Relaxed point defects in CuVTl2Se4 (Fddd)

Each is one defect in a periodic cell, named by the atoms that it adds and removes. Nearby atoms may have rearranged, and its site needn't be the most stable one. Unless it was free, the lattice is the bulk crystal's, which may come from another functional.

One Cu vacancy (Cu7Se32Tl16V8), relaxed in r2SCAN+rVV10:
63
Lattice="-11.1255 0 0 0 -6.6775 -11.3508 0 0 22.7016" pbc="T T T"
Tl -8.339 -6.655 -7.378
Se -5.671 -4.677 -7.004
Se -0.103 -4.69 -6.996
Cu -9.736 -3.339 -5.675
V -6.962 -3.339 -5.675
Cu -4.171 -3.339 -5.675
V -1.396 -3.339 -5.675
Se -8.247 -4.672 -4.336
Se -2.678 -4.651 -4.317
Tl -7.014 -3.295 -1.58
Tl -1.323 -3.24 -1.563
Se -9.84 -5.343 -1.337
Se -4.273 -5.343 -1.334
Se -4.086 -1.355 -1.334
Se -9.592 -1.31 -1.337
V -8.33 0 0
Cu -5.563 0 0
V -2.796 0 0
Se -6.852 -5.343 1.334
Se -1.286 -5.343 1.337
Se -7.039 -1.355 1.334
Se -1.534 -1.31 1.337
Tl -4.111 -3.295 1.58
Tl -9.802 -3.24 1.563
Tl -2.786 -0.023 3.973
Se -8.448 -4.651 4.317
Se -2.879 -4.672 4.336
Se -5.454 -2.001 4.347
Se -11.022 -1.987 4.355
V -9.73 -3.339 5.675
Cu -6.954 -3.339 5.675
V -4.164 -3.339 5.675
Cu -1.389 -3.339 5.675
Se -11.022 -4.69 6.996
Se -5.454 -4.677 7.004
Se -8.448 -2.027 7.034
Se -2.879 -2.006 7.015
Tl 0 0 7.241
Tl -5.563 0 7.277
Tl -2.786 -6.655 7.378
Tl -9.802 -3.437 9.788
Tl -4.111 -3.382 9.77
Se -1.534 -5.367 10.013
Se -7.039 -5.323 10.017
Se -6.852 -1.335 10.017
Se -1.286 -1.334 10.014
Cu -8.344 0 11.351
V -5.563 0 11.351
Cu -2.782 0 11.351
V 0 0 11.351
Se -9.592 -5.367 12.688
Se -4.086 -5.323 12.685
Se -9.84 -1.334 12.688
Se -4.273 -1.335 12.685
Tl -7.014 -3.382 12.931
Tl -1.323 -3.437 12.914
Tl -5.563 0 15.425
Tl 0 0 15.461
Se -8.247 -2.006 15.687
Se -2.678 -2.027 15.668
Se -0.103 -1.987 18.347
Se -5.671 -2.001 18.355
Tl -8.339 -0.023 18.728
